Relaxed structures from a DFT study of an O vacancy holding one H in amorphous In-Zn oxide (In:Zn = 1:5)

They can include metastable forms and reference structures, such as a clean host or a free molecule. Learned potentials proposed many of the starting structures, and made any amorphous part.

A periodic cell (In12O78Zn60), relaxed in r2SCAN:
150
Lattice="12.3083 0 0 0 12.3083 0 0 0 12.3083" pbc="T T T"
Zn 6.595 0.355 0.143
O 10.889 2.947 0.074
O 9.866 5.917 0.114
O 1.704 9.404 0.108
Zn 8.766 10.831 0.121
Zn 7.824 6.357 0.236
O 5.503 7.42 0.187
O 0.503 0.348 0.405
Zn 6.254 3.374 0.475
Zn 9.328 2.075 0.885
Zn 11.222 11.716 1.12
O 3.377 1.197 1.224
O 0.696 6.597 1.217
O 4.728 4.314 1.316
O 4.519 10.209 1.548
O 7.688 2.837 1.648
In 2.525 5.678 1.699
In 0.493 8.677 1.693
In 11.127 5.835 1.825
O 10.679 7.972 1.802
Zn 4.843 8.223 1.806
Zn 6.596 10.379 1.842
O 6.432 0.098 2.034
Zn 1.614 0.625 1.998
O 8.56 10.434 2.031
O 10.207 0.798 2.117
O 7.487 6.155 2.167
Zn 3.717 2.866 2.279
O 11.929 10.423 2.415
O 2.147 3.944 2.671
O 10.121 4.178 2.75
Zn 5.608 5.428 2.711
Zn 8.209 4.405 2.751
O 4.052 6.695 2.835
In 4.506 12.186 2.76
O 6.293 8.785 3.002
Zn 10.059 9.484 2.954
Zn 11.069 2.21 3.137
Zn 7.867 7.726 3.133
Zn 8.843 12.076 3.106
Zn 6.692 2.057 3.205
O 0.349 1.088 3.479
O 1.573 8.412 3.495
O 2.606 11.917 3.461
O 4.765 1.907 3.681
O 6.562 4.191 3.876
O 12.031 5.745 3.853
Zn 11.892 11.545 4.008
Zn 1.234 4.545 4.24
Zn 2.2 10.151 4.204
O 8.004 1.052 4.298
Zn 3.14 7.376 4.443
O 10.08 11.041 4.355
O 9.009 8.372 4.468
Zn 10.512 4.725 4.633
O 5.495 11.322 4.593
Zn 0.386 7.363 4.681
Zn 5.6 9.352 4.694
O 10.766 2.78 4.978
O 3.667 9.125 5.115
In 1.58 0.923 5.186
O 2.058 6.107 5.436
O 0.949 11.172 5.367
Zn 7.081 12.149 5.498
Zn 9.118 1.994 5.573
Zn 4.663 2.213 5.609
O 1.437 3.177 5.576
Zn 6.355 4.385 5.779
O 11.74 8.609 5.79
O 9.765 5.873 5.923
Zn 8.133 7.351 5.932
In 9.83 9.778 5.988
Zn 4.419 11.827 6.088
O 6.38 8.498 6.257
O 3.25 1.008 6.36
Zn 12.016 2.72 6.445
O 7.926 3.328 6.36
Zn 2.69 4.582 6.534
O 4.548 3.904 6.612
O 8.095 10.941 6.646
O 5.932 1.033 6.656
O 7.102 5.894 6.769
Zn 10.914 7.155 6.828
Zn 0.428 10.013 6.839
Zn 3.776 9.211 7.061
O 0.629 1.206 7.316
O 9.262 1.294 7.434
O 9.297 8.175 7.417
In 8.889 4.774 7.477
Zn 5.759 7.055 7.461
Zn 6.656 9.942 7.529
O 11.091 10.853 7.518
O 3.828 7.293 7.623
Zn 7.339 1.949 7.704
O 10.867 3.779 7.699
O 4.801 10.8 7.728
Zn 1.838 7.351 7.795
O 1.965 9.372 7.831
O 0.069 6.583 7.873
Zn 9.366 11.774 7.92
Zn 2.281 1.989 8.013
O 1.933 3.996 8.311
Zn 0.103 4.685 8.338
Zn 5.095 0.378 8.497
Zn 4.675 3.579 8.644
Zn 12.22 12.228 8.586
Zn 10.341 2.25 8.729
O 6.609 3.486 8.892
O 3.854 1.748 9.164
O 6.851 0.555 9.301
O 7.262 9.452 9.295
O 8.935 5.661 9.396
In 8.792 7.854 9.431
Zn 4.053 6.857 9.524
O 6.099 6.982 9.464
Zn 2.544 10.19 9.52
Zn 6.93 5.213 9.768
O 1.869 6.913 9.833
O 0.578 10.832 9.832
O 9.488 11.375 9.807
O 11.529 1.243 9.934
Zn 12.157 6.96 9.873
O 4.161 4.914 9.999
Zn 7.535 11.241 10.041
O 9.058 2.744 10.21
Zn 11.048 10.186 10.19
Zn 7.135 2.245 10.335
O 12.129 5 10.314
O 10.781 8.204 10.275
In 2.071 4.712 10.475
O 3.898 8.977 10.554
Zn 9.825 0.804 10.75
In 10.171 4.412 11.013
In 6.143 8.671 10.959
O 3.074 11.676 10.961
O 1.902 2.784 11.289
In 3.527 1.446 11.355
Zn 2.404 7.843 11.487
O 8.213 7.999 11.502
Zn 0.126 2.039 11.62
Zn 1.163 11.239 11.627
O 5.66 1.862 11.655
O 6.809 4.908 11.687
Zn 4.903 5.595 11.901
O 6.782 10.656 11.862
O 8.543 0.535 12.123
O 2.955 6.033 12.056
Zn 10.094 8.183 12.222
Zn 3.718 10.294 12.169
O 10.6 10.295 12.155

A periodic cell (In12O78Zn60), relaxed in r2SCAN:
150
Lattice="12.3083 0 0 0 12.3083 0 0 0 12.3083" pbc="T T T"
Zn 6.793 0.367 0.208
O 9.817 5.848 0.189
Zn 7.75 6.484 0.24
O 5.475 7.394 0.166
O 0.504 0.405 0.474
Zn 6.269 3.432 0.497
Zn 9.286 2.187 0.711
O 0.996 5.404 0.696
O 2.696 7.754 1.078
Zn 11.211 11.826 1.184
O 3.421 1.319 1.319
O 4.705 4.517 1.312
O 4.541 10.434 1.49
In 11.406 5.479 1.606
O 11.246 7.751 1.585
In 0.803 8.8 1.624
O 7.69 2.913 1.693
In 2.787 5.731 1.782
Zn 4.548 8.283 1.755
O 8.491 9.534 1.784
Zn 6.583 10.242 1.823
Zn 1.662 0.706 2.043
O 10.031 0.862 2.01
O 6.808 12.186 2.088
O 7.519 6.237 2.155
Zn 3.825 2.928 2.386
O 11.891 10.385 2.357
Zn 8.326 4.544 2.64
O 10.207 4.106 2.734
Zn 5.727 5.551 2.845
Zn 10.176 9.402 2.753
In 4.635 12.243 2.767
O 2.423 4.077 2.937
Zn 7.824 7.958 2.973
O 6.056 8.746 2.971
Zn 8.645 12.225 3.042
O 4.183 6.665 3.107
Zn 10.923 2.166 3.186
Zn 6.83 2.373 3.434
O 0.248 1.072 3.454
O 2.669 12.007 3.5
O 1.544 8.487 3.559
O 4.931 1.925 3.69
O 12.085 5.75 3.699
O 6.732 4.322 3.977
Zn 11.779 11.536 3.964
O 9.901 11.027 4.084
Zn 1.212 4.584 4.283
Zn 2.208 10.249 4.254
O 8.007 1.166 4.416
O 8.992 8.285 4.45
Zn 3.096 7.427 4.487
Zn 0.169 7.456 4.467
Zn 10.531 4.75 4.602
O 5.481 11.324 4.594
Zn 5.512 9.324 4.694
O 10.692 2.783 5.03
In 1.499 0.958 5.18
O 3.59 9.184 5.199
O 0.844 11.211 5.309
O 1.997 6.186 5.541
Zn 7.03 12.216 5.518
Zn 4.654 2.239 5.645
O 1.359 3.193 5.581
O 11.676 8.624 5.721
Zn 9.101 2.01 5.787
In 9.744 9.806 5.819
Zn 6.415 4.444 5.908
Zn 8.14 7.311 5.945
O 9.866 5.813 6.005
Zn 4.35 11.841 6.057
O 6.27 8.419 6.243
O 3.197 1.042 6.324
Zn 11.951 2.735 6.49
Zn 2.74 4.538 6.454
O 7.924 3.36 6.578
O 4.584 3.947 6.581
O 8.011 10.905 6.571
O 5.866 1.034 6.686
Zn 0.354 10.027 6.791
O 7.173 5.931 6.925
Zn 10.937 7.193 6.866
Zn 3.737 9.163 7.144
Zn 1.798 7.274 7.246
O 0.576 1.214 7.331
O 11.014 10.956 7.305
O 9.344 8.281 7.352
Zn 6.545 9.94 7.407
Zn 5.714 7.012 7.547
O 9.136 1.2 7.588
In 9.016 4.778 7.655
O 3.744 7.213 7.667
O 4.687 10.809 7.715
Zn 7.186 2.004 7.822
O 1.844 9.261 7.771
O 10.967 3.711 7.861
O 0.129 6.595 7.906
Zn 2.204 1.994 8.024
Zn 9.268 11.651 7.951
O 2.123 4.038 8.274
Zn 0.271 4.652 8.367
Zn 4.952 0.411 8.51
Zn 12.083 12.203 8.515
Zn 10.21 2.177 8.896
Zn 4.388 3.61 8.866
O 6.292 3.456 9.078
O 3.731 1.756 9.199
O 6.97 9.262 9.182
O 6.696 0.533 9.318
O 8.909 6.027 9.406
Zn 3.653 6.41 9.435
In 8.974 8.309 9.392
Zn 2.492 10.177 9.422
O 5.681 6.667 9.552
O 8.864 3.316 9.729
Zn 7.041 5.158 9.722
O 9.151 10.748 9.67
Zn 0.037 7.035 9.823
O 0.74 11.026 9.766
Zn 7.238 11.14 9.918
O 11.243 0.984 10.012
O 12.033 5.08 10.254
O 1.929 6.824 10.338
Zn 7.211 2.189 10.397
O 10.963 8.232 10.398
O 3.769 4.755 10.584
O 3.878 9.272 10.57
In 5.91 8.434 10.747
Zn 11.734 9.974 10.812
Zn 9.794 12.264 10.827
In 10.062 4.575 10.862
O 3.244 11.912 11.019
In 1.648 4.709 11.096
O 1.698 2.647 11.269
In 3.552 1.652 11.425
O 8.311 8.124 11.47
Zn 2.495 8.238 11.533
O 8.398 1.044 11.646
Zn 12.213 1.936 11.585
Zn 1.439 11.542 11.6
O 6.915 4.935 11.69
O 5.659 1.866 11.814
Zn 5.027 5.586 11.829
O 6.617 10.652 11.781
Zn 4.403 10.723 11.934
O 1.065 9.583 12.01
O 10.391 10.799 12.045
O 10.814 3.114 12.248
Zn 10.291 7.719 12.183
Zn 8.606 9.958 12.203

A periodic cell (HIn12O77Zn60, charge +1), relaxed in r2SCAN:
150
Lattice="12.3083 0 0 0 12.3083 0 0 0 12.3083" pbc="T T T"
O 10.809 3.102 0.023
Zn 6.769 0.375 0.221
O 9.802 5.876 0.243
O 5.44 7.407 0.193
Zn 7.754 6.498 0.301
O 0.527 0.413 0.434
Zn 6.258 3.444 0.527
Zn 9.254 2.194 0.752
H 0.655 5.499 0.981
O 2.595 7.649 1.017
Zn 11.212 11.895 1.147
O 3.432 1.333 1.342
O 4.669 4.537 1.331
O 4.501 10.393 1.518
O 11.166 7.843 1.649
In 0.773 8.83 1.6
O 7.659 2.918 1.736
In 11.313 5.534 1.75
In 2.798 5.738 1.755
Zn 4.533 8.293 1.771
O 8.448 9.573 1.799
Zn 6.541 10.254 1.855
Zn 1.643 0.723 2.015
O 9.997 0.858 2.031
O 6.735 12.201 2.115
O 7.5 6.269 2.212
O 11.95 10.477 2.308
Zn 3.757 2.954 2.41
Zn 10.217 9.511 2.588
Zn 8.27 4.55 2.701
O 2.255 4.1 2.793
O 10.137 4.131 2.814
In 4.596 12.266 2.818
Zn 5.708 5.597 2.872
Zn 7.825 8.011 2.996
O 4.143 6.696 3.1
O 6.04 8.77 3.051
Zn 8.607 12.233 3.063
Zn 10.896 2.197 3.179
O 0.222 1.115 3.411
Zn 6.786 2.363 3.461
O 1.457 8.485 3.522
O 2.617 12.041 3.479
O 4.873 1.978 3.72
O 12.017 5.732 3.819
Zn 11.758 11.602 3.923
O 6.671 4.33 4
O 9.905 10.994 4.012
Zn 2.111 10.286 4.197
Zn 1.263 4.608 4.368
O 7.939 1.133 4.454
Zn 0.139 7.449 4.506
Zn 3.01 7.468 4.45
O 8.896 8.26 4.547
Zn 10.535 4.702 4.714
Zn 5.384 9.384 4.702
O 5.363 11.371 4.705
O 10.645 2.739 5.043
In 1.476 0.995 5.145
O 3.46 9.227 5.111
O 0.791 11.249 5.294
O 1.931 6.222 5.515
O 1.326 3.175 5.59
Zn 6.96 12.188 5.582
Zn 4.632 2.272 5.672
Zn 9.059 1.984 5.801
O 11.658 8.616 5.773
In 9.817 9.811 5.759
Zn 6.398 4.431 5.927
Zn 8.325 7.052 5.869
O 9.877 5.77 6.155
Zn 4.276 11.905 6.215
O 3.152 1.154 6.308
Zn 11.941 2.688 6.474
O 8.089 10.896 6.513
O 7.889 3.349 6.595
O 5.635 8.668 6.559
O 5.815 1.025 6.745
O 4.598 3.937 6.713
Zn 2.902 4.901 6.735
Zn 0.423 10.037 6.795
O 7.099 6.007 6.851
Zn 10.871 7.264 6.961
Zn 3.803 9.294 7.05
Zn 1.764 7.34 7.249
O 0.568 1.21 7.35
Zn 7.14 9.483 7.334
O 11.055 10.918 7.32
O 9.182 8.345 7.376
Zn 5.579 6.94 7.522
O 9.125 1.185 7.614
O 3.613 6.673 7.617
O 1.94 9.217 7.712
Zn 7.196 1.932 7.84
O 10.9 3.649 7.816
In 8.96 4.674 7.784
Zn 2.217 2.072 7.927
Zn 9.338 11.636 7.943
O 0.08 6.694 7.969
O 4.081 11.077 7.987
Zn 0.044 4.765 8.24
O 1.898 4.088 8.332
Zn 12.135 12.197 8.531
Zn 4.88 0.444 8.667
Zn 4.616 3.571 8.818
Zn 10.258 2.126 8.919
O 6.483 3.502 9.1
O 3.692 1.892 9.231
O 7.033 9.287 9.232
Zn 2.686 10.458 9.274
O 6.665 0.571 9.365
O 8.907 6.04 9.442
Zn 3.731 6.471 9.519
In 9.006 8.282 9.473
O 5.707 6.757 9.554
O 9.172 10.783 9.679
O 0.802 11.001 9.734
O 8.975 3.318 9.774
Zn 7.039 5.256 9.804
Zn 0.081 7.02 9.921
Zn 7.246 11.168 9.883
O 11.287 0.972 10.057
O 12.056 5.064 10.268
Zn 7.288 2.213 10.431
O 1.977 6.738 10.401
O 10.985 8.225 10.446
In 1.812 4.508 10.483
O 3.935 4.696 10.487
O 3.912 9.295 10.586
In 5.926 8.496 10.796
Zn 11.762 9.991 10.789
Zn 9.811 12.272 10.851
In 10.114 4.569 10.956
O 3.279 11.963 11.029
O 1.724 2.711 11.427
In 3.575 1.694 11.47
O 8.308 8.137 11.528
Zn 2.507 8.288 11.477
Zn 12.221 1.972 11.633
Zn 1.458 11.542 11.559
O 8.401 1.038 11.678
O 6.911 4.963 11.744
O 5.677 1.896 11.823
O 6.614 10.664 11.784
Zn 5.02 5.596 11.861
O 1.08 9.583 11.999
Zn 4.382 10.734 11.965
O 10.4 10.779 12.059
Zn 10.266 7.752 12.226
Zn 8.579 10.007 12.209

A periodic cell (HIn12O77Zn60, charge +1), relaxed in HSE06:
150
Lattice="12.3083 0 0 0 12.3083 0 0 0 12.3083" pbc="T T T"
O 10.811 3.071 0.017
Zn 6.762 0.385 0.229
O 9.825 5.853 0.233
O 5.403 7.43 0.175
Zn 7.79 6.473 0.294
O 0.532 0.404 0.429
Zn 6.252 3.448 0.526
Zn 9.251 2.178 0.754
H 0.623 5.474 0.974
O 2.563 7.624 1.025
Zn 11.219 11.888 1.143
O 3.429 1.34 1.342
O 4.666 4.552 1.327
O 4.494 10.401 1.525
O 11.169 7.831 1.649
In 0.758 8.817 1.601
O 7.654 2.922 1.73
In 11.318 5.542 1.768
In 2.824 5.747 1.773
Zn 4.539 8.306 1.774
O 8.448 9.585 1.804
Zn 6.535 10.266 1.86
Zn 1.643 0.722 2.014
O 10.002 0.854 2.036
O 6.72 12.21 2.121
O 7.51 6.279 2.204
O 11.944 10.463 2.304
Zn 3.75 2.958 2.403
Zn 10.211 9.515 2.597
Zn 8.267 4.55 2.694
O 2.262 4.124 2.79
O 10.139 4.149 2.813
In 4.592 12.276 2.822
Zn 5.721 5.604 2.865
Zn 7.821 8.025 2.998
O 4.156 6.711 3.1
O 6.043 8.785 3.059
Zn 8.617 12.241 3.076
Zn 10.904 2.2 3.178
O 0.224 1.107 3.414
Zn 6.782 2.364 3.456
O 1.457 8.491 3.513
O 2.624 12.045 3.474
O 4.87 1.984 3.712
O 12.019 5.733 3.832
Zn 11.765 11.594 3.919
O 6.675 4.334 3.999
O 9.911 10.99 4.026
Zn 2.123 10.288 4.19
Zn 1.271 4.607 4.375
Zn 3.013 7.474 4.448
O 7.932 1.134 4.458
Zn 0.143 7.457 4.497
O 8.892 8.267 4.555
Zn 10.542 4.7 4.721
Zn 5.389 9.4 4.713
O 5.357 11.383 4.703
O 10.632 2.738 5.038
In 1.473 0.989 5.14
O 3.465 9.228 5.109
O 0.802 11.25 5.285
O 1.949 6.219 5.516
O 1.299 3.148 5.567
Zn 6.952 12.191 5.586
Zn 4.624 2.276 5.668
Zn 9.047 1.995 5.804
O 11.646 8.612 5.767
In 9.81 9.809 5.761
Zn 6.413 4.446 5.93
Zn 8.341 7.053 5.884
O 9.88 5.77 6.166
Zn 4.273 11.918 6.216
O 3.144 1.16 6.289
Zn 11.93 2.662 6.467
O 8.086 10.89 6.506
O 7.899 3.368 6.611
O 5.646 8.688 6.571
O 5.809 1.031 6.746
O 4.609 3.939 6.71
Zn 2.938 4.932 6.749
O 7.092 6.021 6.848
Zn 0.412 10.038 6.775
Zn 10.868 7.272 6.966
Zn 3.801 9.297 7.045
O 0.572 1.197 7.344
Zn 1.756 7.344 7.25
O 11.05 10.921 7.308
O 9.183 8.354 7.393
Zn 7.155 9.484 7.359
Zn 5.589 6.962 7.533
O 9.114 1.188 7.614
O 3.616 6.7 7.618
O 1.932 9.219 7.699
Zn 7.19 1.938 7.839
O 10.908 3.648 7.807
In 8.982 4.673 7.788
Zn 2.218 2.08 7.905
Zn 9.334 11.635 7.93
O 0.077 6.688 7.966
O 4.068 11.081 7.98
Zn 0.053 4.76 8.235
O 1.908 4.096 8.322
Zn 12.133 12.197 8.538
Zn 4.872 0.445 8.667
Zn 4.621 3.559 8.83
Zn 10.244 2.133 8.912
O 6.487 3.49 9.108
O 3.683 1.89 9.233
O 7.044 9.27 9.258
Zn 2.674 10.449 9.262
O 6.655 0.56 9.364
O 8.901 6.042 9.422
Zn 3.726 6.473 9.513
In 9 8.254 9.482
O 5.704 6.756 9.562
O 9.163 10.801 9.674
O 0.797 10.992 9.74
O 8.986 3.343 9.777
Zn 7.049 5.247 9.804
Zn 0.08 7 9.915
Zn 7.248 11.167 9.905
O 11.28 0.977 10.045
O 12.068 5.042 10.262
Zn 7.274 2.197 10.431
O 1.975 6.728 10.405
O 10.984 8.213 10.437
In 1.824 4.503 10.467
O 3.932 4.708 10.477
O 3.901 9.289 10.588
In 5.906 8.491 10.787
Zn 11.755 9.979 10.793
Zn 9.809 12.274 10.845
In 10.148 4.538 10.969
O 3.281 11.966 11.05
O 1.739 2.719 11.416
In 3.568 1.684 11.473
O 8.332 8.125 11.537
Zn 2.501 8.274 11.49
Zn 12.238 1.962 11.626
Zn 1.463 11.522 11.562
O 8.39 1.038 11.676
O 6.906 4.967 11.745
O 5.659 1.9 11.829
O 6.606 10.662 11.793
Zn 5.028 5.606 11.855
O 1.071 9.57 12.011
Zn 4.388 10.726 11.965
O 10.395 10.783 12.053
Zn 10.28 7.729 12.217
Zn 8.577 9.995 12.212

A periodic cell (In12O78Zn60), relaxed in r2SCAN:
150
Lattice="12.3083 0 0 0 12.3083 0 0 0 12.3083" pbc="T T T"
Zn 6.778 0.373 0.212
O 9.825 5.857 0.219
O 5.558 7.407 0.178
Zn 7.698 6.54 0.271
O 0.533 0.41 0.42
Zn 6.266 3.448 0.527
Zn 9.268 2.176 0.716
O 0.967 5.486 0.75
O 2.749 7.78 1.026
Zn 11.229 11.876 1.119
O 3.425 1.364 1.34
O 4.721 4.545 1.345
O 4.553 10.453 1.503
In 11.38 5.509 1.647
O 11.23 7.821 1.592
In 0.841 8.803 1.572
O 7.69 2.908 1.712
In 2.801 5.779 1.787
Zn 4.579 8.308 1.753
O 8.48 9.549 1.775
Zn 6.577 10.27 1.838
Zn 1.655 0.726 2.005
O 10.021 0.85 2.008
O 6.788 12.209 2.112
O 7.526 6.262 2.191
O 11.989 10.456 2.273
Zn 3.828 2.96 2.415
Zn 10.262 9.492 2.523
Zn 8.316 4.55 2.637
O 10.19 4.096 2.747
In 4.609 12.262 2.802
O 2.424 4.123 2.932
Zn 5.733 5.568 2.875
Zn 7.838 8.004 2.973
O 6.063 8.791 3.025
O 4.196 6.704 3.115
Zn 8.638 12.216 3.052
Zn 10.901 2.181 3.176
O 0.234 1.113 3.42
Zn 6.835 2.352 3.443
O 1.496 8.471 3.514
O 2.625 12.027 3.468
O 4.933 1.941 3.707
O 12.024 5.744 3.723
Zn 11.787 11.571 3.891
O 6.743 4.316 3.986
O 9.933 10.962 3.977
Zn 2.148 10.268 4.21
Zn 1.198 4.597 4.272
O 7.973 1.114 4.452
Zn 0.173 7.44 4.474
Zn 3.056 7.446 4.468
O 8.883 8.244 4.539
Zn 10.528 4.709 4.63
Zn 5.397 9.364 4.695
O 5.363 11.354 4.687
O 10.647 2.753 5.045
In 1.472 0.98 5.154
O 3.478 9.21 5.153
O 0.797 11.228 5.28
O 1.939 6.198 5.492
O 1.318 3.22 5.578
Zn 6.954 12.176 5.559
Zn 4.655 2.222 5.662
O 11.656 8.576 5.747
In 9.824 9.781 5.729
Zn 9.058 1.984 5.809
Zn 6.392 4.417 5.907
Zn 8.31 7.046 5.862
O 9.876 5.746 6.085
Zn 4.249 11.825 6.204
O 3.153 1.118 6.3
Zn 11.934 2.736 6.489
Zn 2.738 4.596 6.46
O 5.724 8.607 6.494
O 8.104 10.883 6.48
O 7.881 3.339 6.616
O 4.574 3.949 6.586
O 5.81 0.98 6.738
Zn 0.406 10.011 6.774
O 7.127 5.97 6.861
Zn 10.901 7.199 6.931
Zn 3.817 9.095 7.113
Zn 1.749 7.266 7.226
O 0.562 1.217 7.318
Zn 7.152 9.481 7.309
O 11.045 10.919 7.277
O 9.219 8.308 7.357
Zn 5.611 6.9 7.536
O 9.102 1.181 7.61
In 9.005 4.681 7.744
O 3.657 7.002 7.654
O 1.862 9.178 7.706
Zn 7.132 1.95 7.843
O 10.969 3.676 7.891
O 0.089 6.562 7.923
Zn 9.329 11.632 7.913
Zn 2.207 2.013 7.982
O 4.083 10.985 7.961
O 2.128 4.056 8.266
Zn 0.271 4.626 8.405
Zn 12.113 12.191 8.497
Zn 4.858 0.372 8.658
Zn 10.21 2.139 8.913
Zn 4.381 3.612 8.853
O 6.286 3.473 9.093
O 3.687 1.812 9.236
O 7.02 9.243 9.208
Zn 2.637 10.395 9.206
O 6.645 0.538 9.35
O 8.893 6.02 9.419
Zn 3.588 6.299 9.429
In 9.01 8.265 9.448
O 5.647 6.643 9.557
O 9.154 10.762 9.64
O 8.873 3.322 9.721
O 0.8 11.026 9.715
Zn 7.014 5.171 9.765
Zn 0.053 7.028 9.833
Zn 7.233 11.137 9.873
O 11.25 0.954 10.011
O 12.017 5.074 10.283
Zn 7.19 2.199 10.412
O 1.917 6.808 10.378
O 10.986 8.239 10.395
O 3.917 9.324 10.573
O 3.753 4.736 10.663
In 5.856 8.427 10.705
Zn 11.773 9.991 10.774
Zn 9.777 12.255 10.818
In 10.051 4.57 10.903
O 3.293 11.981 11.052
In 1.617 4.739 11.175
O 1.676 2.69 11.331
In 3.543 1.721 11.459
O 8.36 8.127 11.503
Zn 2.516 8.297 11.459
Zn 1.485 11.537 11.548
O 8.39 1.048 11.641
Zn 12.206 1.936 11.566
O 6.928 4.947 11.723
O 5.663 1.894 11.833
O 6.64 10.686 11.775
Zn 5.028 5.601 11.856
Zn 4.422 10.748 11.94
O 1.075 9.593 11.971
O 10.394 10.783 12.029
O 10.796 3.091 12.25
Zn 10.291 7.728 12.185
Zn 8.575 9.987 12.18

A periodic cell (In12O78Zn60), relaxed in HSE06:
150
Lattice="12.3083 0 0 0 12.3083 0 0 0 12.3083" pbc="T T T"
Zn 6.766 0.371 0.215
O 9.864 5.822 0.207
Zn 7.732 6.519 0.249
O 5.55 7.45 0.172
O 0.514 0.38 0.414
Zn 6.244 3.433 0.504
Zn 9.268 2.137 0.69
O 0.965 5.474 0.786
O 2.734 7.758 1.053
Zn 11.209 11.844 1.119
O 3.387 1.355 1.339
O 4.723 4.544 1.355
O 4.565 10.441 1.521
O 11.222 7.789 1.596
In 0.808 8.78 1.583
O 7.696 2.899 1.651
In 11.398 5.533 1.697
In 2.794 5.775 1.826
Zn 4.583 8.305 1.769
O 8.473 9.549 1.781
Zn 6.581 10.266 1.887
Zn 1.626 0.714 2.008
O 10.011 0.835 2.002
O 6.781 12.202 2.108
O 7.545 6.268 2.159
O 11.948 10.42 2.277
Zn 3.804 2.957 2.41
Zn 8.349 4.541 2.574
Zn 10.231 9.456 2.591
O 10.221 4.105 2.732
In 4.602 12.254 2.801
Zn 5.755 5.547 2.869
O 2.431 4.134 2.959
Zn 7.836 7.992 2.973
O 4.219 6.7 3.108
O 6.072 8.784 3.068
Zn 8.646 12.218 3.065
Zn 10.903 2.178 3.169
O 0.209 1.076 3.401
Zn 6.852 2.342 3.389
O 1.486 8.483 3.501
O 2.626 12.026 3.451
O 4.955 1.917 3.626
O 12.074 5.715 3.753
O 6.837 4.304 3.915
Zn 11.781 11.555 3.888
O 9.93 10.96 4.01
Zn 2.135 10.28 4.176
O 7.955 1.112 4.447
Zn 1.301 4.584 4.406
Zn 3.066 7.472 4.43
Zn 0.228 7.406 4.515
O 8.949 8.251 4.504
Zn 10.59 4.688 4.637
Zn 5.395 9.387 4.718
O 5.364 11.366 4.692
O 10.595 2.739 5.033
In 1.432 0.99 5.149
O 3.473 9.23 5.115
O 0.806 11.235 5.274
O 1.93 6.273 5.482
Zn 4.629 2.281 5.567
O 1.193 3.112 5.559
Zn 6.952 12.187 5.574
Zn 9.01 2.005 5.806
Zn 6.485 4.494 5.826
Zn 8.383 7.052 5.844
O 11.683 8.574 5.764
In 9.843 9.781 5.75
O 9.915 5.746 6.091
O 3.147 1.176 6.237
O 4.648 4.067 6.174
Zn 4.259 11.921 6.186
Zn 11.865 2.668 6.501
O 8.091 10.858 6.472
O 7.899 3.393 6.648
O 5.641 8.652 6.568
O 5.791 1.034 6.706
Zn 3.058 4.957 6.654
O 7.136 6.045 6.827
Zn 0.423 10.023 6.766
Zn 10.926 7.205 6.94
Zn 3.8 9.266 7.054
Zn 1.751 7.322 7.235
O 0.569 1.191 7.332
Zn 7.153 9.462 7.323
O 11.048 10.909 7.282
O 9.231 8.316 7.362
Zn 5.588 6.908 7.531
O 9.076 1.189 7.6
O 3.619 6.71 7.611
In 9.054 4.703 7.746
O 1.926 9.199 7.705
Zn 7.09 2.011 7.822
Zn 2.233 2.109 7.852
O 10.986 3.68 7.913
O 0.114 6.564 7.931
Zn 9.325 11.64 7.888
O 4.056 11.072 7.953
O 2.202 4.086 8.233
Zn 0.325 4.617 8.375
Zn 12.133 12.192 8.518
Zn 4.857 0.446 8.633
Zn 10.174 2.142 8.908
O 6.223 3.476 9.114
O 7.024 9.217 9.222
O 6.641 0.544 9.316
O 3.613 1.779 9.277
Zn 4.322 3.568 9.272
Zn 2.67 10.457 9.255
O 8.878 6.024 9.403
In 9.008 8.258 9.448
Zn 3.566 6.302 9.48
O 5.602 6.643 9.553
O 9.132 10.762 9.613
O 8.851 3.346 9.722
O 0.791 10.992 9.727
Zn 7.01 5.17 9.756
Zn 0.049 6.994 9.836
Zn 7.223 11.143 9.872
O 11.222 0.945 9.992
O 12.031 5.043 10.269
Zn 7.179 2.172 10.402
O 1.907 6.795 10.411
O 10.979 8.212 10.381
O 3.911 9.294 10.574
In 5.845 8.414 10.689
O 3.717 4.763 10.773
Zn 11.751 9.963 10.769
Zn 9.765 12.233 10.8
In 10.078 4.535 10.905
O 3.264 11.913 11.084
In 1.579 4.731 11.235
O 1.673 2.689 11.354
In 3.483 1.635 11.505
Zn 12.207 1.898 11.541
O 8.382 8.113 11.502
Zn 2.509 8.285 11.493
O 8.367 1.022 11.618
Zn 1.453 11.476 11.577
O 6.903 4.954 11.711
O 5.616 1.876 11.821
O 6.622 10.687 11.753
Zn 5.036 5.634 11.928
Zn 4.454 10.711 11.948
O 1.043 9.549 11.99
O 10.375 10.769 12.011
O 10.784 3.037 12.203
Zn 10.3 7.696 12.176
Zn 8.556 9.969 12.19
